Relaxed structures: Ca2HfPt7P3

One point defect at a time was put into Ca2HfPt7P3: Pt vacancy (site 1 of 4); P-on-Pt antisite (site 1 of 4); Ca-on-Pt antisite (site 3 of 4). The perfect cell has 26 atoms. Its lattice was held, and the atoms relaxed.

A neutral Pt vacancy (site 1 of 4) in Ca2HfPt7P3 (I-4m2), 26-atom cell, relaxed in r2SCAN:
{"group": "C222", "cell": {"a": 5.726, "b": 27.258, "c": 5.726}, "sites": [["Ca", "4g", 0, 0.1676, 0], ["Ca", "4h", 0, 0.3325, 0.5], ["Hf", "2a", 0, 0, 0], ["Hf", "2c", 0, 0.5, 0.5], ["P", "4g", 0, 0.38, 0], ["P", "4h", 0, 0.1258, 0.5], ["P", "4k", 0.25, 0.25, 0.2411], ["Pt", "2d", 0, 0, 0.5], ["Pt", "4g", 0, 0.2955, 0], ["Pt", "4h", 0, 0.2102, 0.5], ["Pt", "8l", 0.2478, 0.0735, 0.7477], ["Pt", "8l", 0.2486, 0.4286, 0.2485]]}

A neutral Pt vacancy (site 1 of 4) in Ca2HfPt7P3 (I-4m2), 26-atom cell, relaxed in PBEsol:
{"group": "C222", "cell": {"a": 5.69, "b": 27.122, "c": 5.69}, "sites": [["Ca", "4g", 0, 0.1675, 0], ["Ca", "4h", 0, 0.3326, 0.5], ["Hf", "2a", 0, 0, 0], ["Hf", "2c", 0, 0.5, 0.5], ["P", "4g", 0, 0.3796, 0], ["P", "4h", 0, 0.1261, 0.5], ["P", "4k", 0.25, 0.25, 0.2408], ["Pt", "2d", 0, 0, 0.5], ["Pt", "4g", 0, 0.2949, 0], ["Pt", "4h", 0, 0.2107, 0.5], ["Pt", "8l", 0.2479, 0.0734, 0.7479], ["Pt", "8l", 0.2492, 0.4283, 0.2491]]}

A neutral P-on-Pt antisite (site 1 of 4) in Ca2HfPt7P3 (I-4m2), 26-atom cell, relaxed in r2SCAN:
26
Lattice="-4.0489 4.0489 0 -4.0489 -4.0489 0 2.0245 2.0245 13.6292" pbc="T T T"
Hf -3.702 -0.367 0.015
Hf -0.094 -0.024 0.016
P -5.777 1.651 0.019
Pt -1.985 1.96 0.017
Pt -6.091 0.009 1.908
Pt -4.061 2.005 1.972
Pt -4.113 -2.043 2.166
Pt -2.031 0.04 2.151
P -2.054 -2.003 3.372
P -2.141 2.122 3.448
Ca -4.106 0.03 4.588
Ca -0.06 0.063 4.602
Pt -2.05 -1.969 5.665
Pt -2.124 2.098 5.728
P -2.068 0.045 6.83
P -2.097 4.124 6.836
Pt -4.117 0.109 7.934
Pt -0.055 0.02 7.997
Ca -2.093 -1.962 9.059
Ca -2.056 2.079 9.075
P -4.142 0.131 10.215
P -0.027 0.023 10.292
Pt -2.072 -0.013 11.519
Pt -0.003 2.084 11.486
Pt -4.05 2.036 11.741
Pt -2.038 4.049 11.699

A neutral P-on-Pt antisite (site 1 of 4) in Ca2HfPt7P3 (I-4m2), 26-atom cell, relaxed in PBEsol:
26
Lattice="-4.0237 4.0237 0 -4.0237 -4.0237 0 2.0119 2.0119 13.561" pbc="T T T"
Hf -3.727 -0.312 0.015
Hf -0.125 -0.054 0.015
P -5.827 1.676 0.023
Pt -1.994 1.962 0.017
Pt -6.054 0.012 1.903
Pt -4.032 1.995 1.988
Pt -4.084 -2.029 2.137
Pt -2.023 0.041 2.141
P -2.034 -1.998 3.36
P -2.103 2.102 3.44
Ca -4.069 0.021 4.561
Ca -0.046 0.057 4.572
Pt -2.024 -1.964 5.645
Pt -2.099 2.076 5.715
P -2.04 0.035 6.795
P -6.097 0.07 6.804
Pt -0.042 0.006 7.949
Pt -4.074 0.112 7.877
Ca -2.074 -1.956 9.02
Ca -2.027 2.061 9.032
P -0.02 0.016 10.236
P -4.095 0.125 10.153
Pt -0.007 2.073 11.433
Pt -2.058 -0.009 11.475
Pt -2.022 4.026 11.61
Pt -4.03 2.028 11.681

A neutral Ca-on-Pt antisite (site 3 of 4) in Ca2HfPt7P3 (I-4m2), 26-atom cell, relaxed in r2SCAN (doubtful: the result may have an error that comes from the set-up or the analysis):
26
Lattice="-4.0489 4.0489 0 -4.0489 -4.0489 0 2.0245 2.0245 13.6292" pbc="T T T"
Pt -4.049 -2.024 1.976
Ca -6.073 0 2.036
Pt -2.024 0 1.97
Pt -4.049 2.024 1.976
P -2.022 -1.84 3.469
P -2.027 1.84 3.469
Ca -4.051 -0.004 4.696
Ca 0.002 0.004 4.696
Pt -6.07 2.025 5.749
Pt -2.028 2.023 5.749
P -2.024 0 6.867
P -2.024 4.049 6.868
Pt -4.04 0.022 7.954
Pt -4.058 4.027 7.954
Ca -2.033 -2.028 9.054
Ca -2.016 2.028 9.054
P -4.045 0.045 10.229
P -4.053 4.004 10.229
Pt 0 2.024 11.495
Pt -2.024 0 11.6
Pt -4.049 2.024 11.615
Pt -2.024 4.049 11.589
Hf -1.89 2.025 13.483
Hf 1.89 2.024 13.483
Pt -4.051 0.06 13.591
Pt -4.047 3.989 13.591

A neutral Ca-on-Pt antisite (site 3 of 4) in Ca2HfPt7P3 (I-4m2), 26-atom cell, relaxed in PBEsol (doubtful: the result may have an error that comes from the set-up or the analysis):
26
Lattice="-4.0237 4.0237 0 -4.0237 -4.0237 0 2.0119 2.0119 13.561" pbc="T T T"
Pt -4.024 -2.012 1.972
Ca -6.036 0 2.037
Pt -2.012 0 1.955
Pt -4.024 2.012 1.972
P -2.01 -1.829 3.452
P -2.014 1.829 3.452
Ca -4.027 -0.004 4.664
Ca 0.004 0.004 4.664
Pt -6.031 2.013 5.725
Pt -2.016 2.011 5.725
P -2.012 0 6.826
P -2.012 4.024 6.831
Pt -4.015 0.022 7.902
Pt -4.033 4.001 7.902
Ca -2.022 -2.014 9.01
Ca -2.002 2.014 9.01
P -4.02 0.04 10.17
P -4.028 3.984 10.17
Pt 0 2.012 11.45
Pt -2.012 0 11.539
Pt -2.012 4.024 11.528
Pt -4.024 2.012 11.555
Hf -1.893 2.013 13.428
Hf 1.893 2.011 13.428
Pt -4.026 0.053 13.524
Pt -4.022 3.97 13.524
